Relaxed structures: C2/m SrBi2O4(100) on P63/mmc SrAgP(10-14)

3 cells of SrBi2O4(100) on 1 of SrAgP(10-14), with [010] along [1-210]; the film is strained by +1.3% and −4.4% in the plane and +1.3% along its normal. The learned potential PET-MAD placed the film on the substrate, for up to three pairs of terminations. DFT then relaxed up to 6 Å on each side of the interface, with the rest of the substrate held and the rest of the film rigid, and the same atoms of each slab alone.

The interface (26 Ag, 24 Bi, 48 O, 26 P and 38 Sr atoms), relaxed in r2SCAN+rVV10:
162
Lattice="4.394 0 0 0 17.3138 0 0 0 56" pbc="T T F"
Ag 2.199 5.796 7.012
P 0 6.056 7.863
Sr 4.389 3.096 8.418
Sr 4.391 11.581 8.474
Ag 0.002 8.439 8.596
P 0.002 17.194 9.065
Ag 2.2 1.007 9.349
P 2.198 9.706 9.347
Sr 2.198 15.29 9.992
Sr 2.196 6.465 10.05
Ag 2.197 11.954 10.646
P 2.198 3.276 10.697
P 4.393 13.056 11.222
Ag 0.002 4.425 11.291
Sr 4.392 9.769 11.834
Sr 4.393 1.191 11.85
Ag 0.002 15.3 12.426
P 0 6.638 12.51
Ag 2.197 7.733 13.06
P 2.197 16.389 13.06
Sr 2.197 4.519 13.665
Sr 2.197 13.176 13.665
Ag 2.197 1.306 14.269
P 2.197 9.963 14.269
P 0 2.421 14.874
Ag 0 11.078 14.874
Sr 0 7.865 15.478
Sr 0 16.521 15.478
Ag 0 4.651 16.083
P 0 13.308 16.083
P 2.197 5.766 16.687
Ag 2.197 14.423 16.687
Sr 2.197 2.553 17.292
Sr 2.197 11.21 17.292
Ag 2.197 7.997 17.896
P 2.197 16.654 17.896
Ag 0 0.455 18.501
P 0 9.112 18.501
Sr 0 5.898 19.105
Sr 0 14.555 19.105
P 0 2.685 19.71
Ag 0 11.342 19.71
Ag 2.197 3.8 20.314
P 2.197 12.457 20.314
Sr 2.197 0.587 20.919
Sr 2.197 9.244 20.919
P 2.197 6.03 21.523
Ag 2.197 14.687 21.523
Ag 0 7.146 22.128
P 0 15.803 22.128
Sr 0 3.932 22.732
Sr 0 12.589 22.732
Ag 0 0.719 23.337
P 0 9.376 23.337
P 2.197 1.834 23.941
Ag 2.197 10.491 23.941
Sr 2.197 7.278 24.546
Sr 2.197 15.935 24.546
Ag 2.197 4.064 25.15
P 2.197 12.721 25.15
P 0.003 5.171 25.664
Ag 0.001 13.828 25.804
Sr 4.364 1.962 26.419
Sr 0.015 10.608 26.364
Ag 0.02 7.36 26.975
P 4.334 16.018 27.141
P 2.224 8.564 27.502
Ag 2.119 17.12 27.686
Sr 2.214 5.245 27.998
Sr 2.197 13.81 28.208
P 2.142 2.06 28.89
Ag 2.236 10.793 28.872
P 0.027 11.925 29.284
Ag 4.373 3.258 29.53
Sr 0.079 8.771 29.783
P 0.048 5.744 30.039
Sr 4.202 0.07 30.062
Ag 2.254 6.283 30.861
Bi 2.592 15.041 32.311
O 2.655 17.2 32.316
O 0.442 15.755 32.43
Bi 2.466 3.474 32.513
Bi 2.45 9.121 32.59
O 0.269 9.68 32.607
Bi 0.27 11.869 32.882
Bi 0.691 0.616 33.134
O 0.201 3.919 33.103
O 2.471 11.179 33.057
Bi 0.208 6.097 33.299
O 2.406 5.408 33.42
O 2.295 2.234 34.223
O 2.57 14.399 34.247
O 2.47 8.396 34.477
O 0.299 11.777 34.943
O 0.437 0.078 35.05
O 0.267 5.897 35.317
Sr 0.347 15.05 35.565
Sr 0.346 3.537 35.66
Sr 0.303 9.381 35.679
Sr 2.514 12.404 36.099
Sr 2.566 0.827 36.287
Sr 2.481 6.574 36.255
O 2.521 4.115 36.809
O 2.513 10.05 36.818
O 2.546 15.733 36.812
O 0.327 1.764 37.376
O 0.327 7.535 37.376
O 0.327 13.306 37.376
Bi 2.528 4.139 38.834
Bi 2.528 9.91 38.834
Bi 2.528 15.681 38.834
O 2.524 0.506 39.027
O 0.332 4.784 39.008
O 2.524 6.277 39.027
O 0.332 10.556 39.008
O 2.524 12.048 39.027
O 0.332 16.327 39.008
Bi 0.329 1.118 39.308
Bi 0.329 6.889 39.308
Bi 0.329 12.66 39.308
Bi 0.33 3.881 42.228
Bi 0.33 9.652 42.228
Bi 0.33 15.424 42.228
O 0.329 0.215 42.524
O 2.527 4.493 42.507
O 0.329 5.986 42.524
O 2.527 10.264 42.507
O 0.329 11.757 42.524
O 2.527 16.035 42.507
Bi 2.526 0.858 42.696
Bi 2.526 6.629 42.696
Bi 2.526 12.4 42.696
O 0.332 3.23 44.156
O 0.332 9.001 44.156
O 0.332 14.773 44.156
O 2.527 0.773 44.717
O 2.527 6.544 44.717
O 2.527 12.315 44.717
Sr 2.528 4.144 45.317
Sr 2.528 9.916 45.317
Sr 2.528 15.687 45.317
Sr 0.33 1.453 45.908
Sr 0.33 7.224 45.908
Sr 0.33 12.995 45.908
O 0.33 4.816 46.483
O 0.33 10.587 46.483
O 0.33 16.358 46.483
O 2.525 2.401 47.094
O 2.525 8.172 47.094
O 2.525 13.944 47.094
Bi 0.328 4.713 48.495
Bi 0.328 10.484 48.495
Bi 0.328 16.255 48.495
O 2.529 5.359 48.605
O 2.529 11.13 48.605
O 2.529 16.901 48.605
O 0.331 1.087 48.68
O 0.331 6.858 48.68
O 0.331 12.629 48.68
Bi 2.526 1.677 48.989
Bi 2.526 7.449 48.989
Bi 2.526 13.22 48.989

The strained slab of C2/m SrBi2O4(100) alone (24 Bi, 48 O and 12 Sr atoms), relaxed in r2SCAN+rVV10:
84
Lattice="4.394 0 0 0 17.3138 0 0 0 30.24" pbc="T T F"
Bi 2.524 3.31 6.886
Bi 2.524 9.081 6.886
Bi 2.524 14.852 6.886
O 0.327 3.883 7.222
O 0.327 9.654 7.222
O 0.327 15.425 7.222
O 2.524 5.386 7.299
O 2.524 11.157 7.299
O 2.524 16.928 7.299
Bi 0.327 0.263 7.41
Bi 0.327 6.034 7.41
Bi 0.327 11.805 7.41
O 2.524 2.553 8.765
O 2.524 8.325 8.765
O 2.524 14.096 8.765
O 0.327 0.156 9.415
O 0.327 5.927 9.415
O 0.327 11.698 9.415
Sr 0.327 3.517 9.971
Sr 0.327 9.288 9.971
Sr 0.327 15.059 9.971
Sr 2.523 0.819 10.574
Sr 2.523 6.591 10.574
Sr 2.523 12.362 10.574
O 2.525 4.188 11.17
O 2.525 9.959 11.17
O 2.525 15.73 11.17
O 0.325 1.742 11.729
O 0.325 7.513 11.729
O 0.325 13.284 11.729
Bi 2.526 4.117 13.187
Bi 2.526 9.888 13.187
Bi 2.526 15.659 13.187
O 2.522 0.484 13.38
O 0.33 4.763 13.361
O 2.522 6.255 13.38
O 0.33 10.534 13.361
O 2.522 12.027 13.38
O 0.33 16.305 13.361
Bi 0.327 1.096 13.661
Bi 0.327 6.867 13.661
Bi 0.327 12.639 13.661
Bi 0.328 3.859 16.581
Bi 0.328 9.631 16.581
Bi 0.328 15.402 16.581
O 0.327 0.193 16.877
O 2.525 4.471 16.86
O 0.327 5.964 16.877
O 2.525 10.242 16.86
O 0.327 11.735 16.877
O 2.525 16.014 16.86
Bi 2.524 0.836 17.049
Bi 2.524 6.607 17.049
Bi 2.524 12.379 17.049
O 0.33 3.208 18.508
O 0.33 8.98 18.508
O 0.33 14.751 18.508
O 2.525 0.751 19.069
O 2.525 6.522 19.069
O 2.525 12.293 19.069
Sr 2.526 4.123 19.669
Sr 2.526 9.894 19.669
Sr 2.526 15.665 19.669
Sr 0.328 1.431 20.261
Sr 0.328 7.203 20.261
Sr 0.328 12.974 20.261
O 0.328 4.794 20.836
O 0.328 10.565 20.836
O 0.328 16.337 20.836
O 2.523 2.379 21.447
O 2.523 8.151 21.447
O 2.523 13.922 21.447
Bi 0.326 4.691 22.848
Bi 0.326 10.462 22.848
Bi 0.326 16.234 22.848
O 0.329 1.065 23.033
O 2.527 5.337 22.958
O 0.329 6.836 23.033
O 2.527 11.108 22.958
O 0.329 12.607 23.033
O 2.527 16.879 22.958
Bi 2.524 1.656 23.341
Bi 2.524 7.427 23.341
Bi 2.524 13.198 23.341
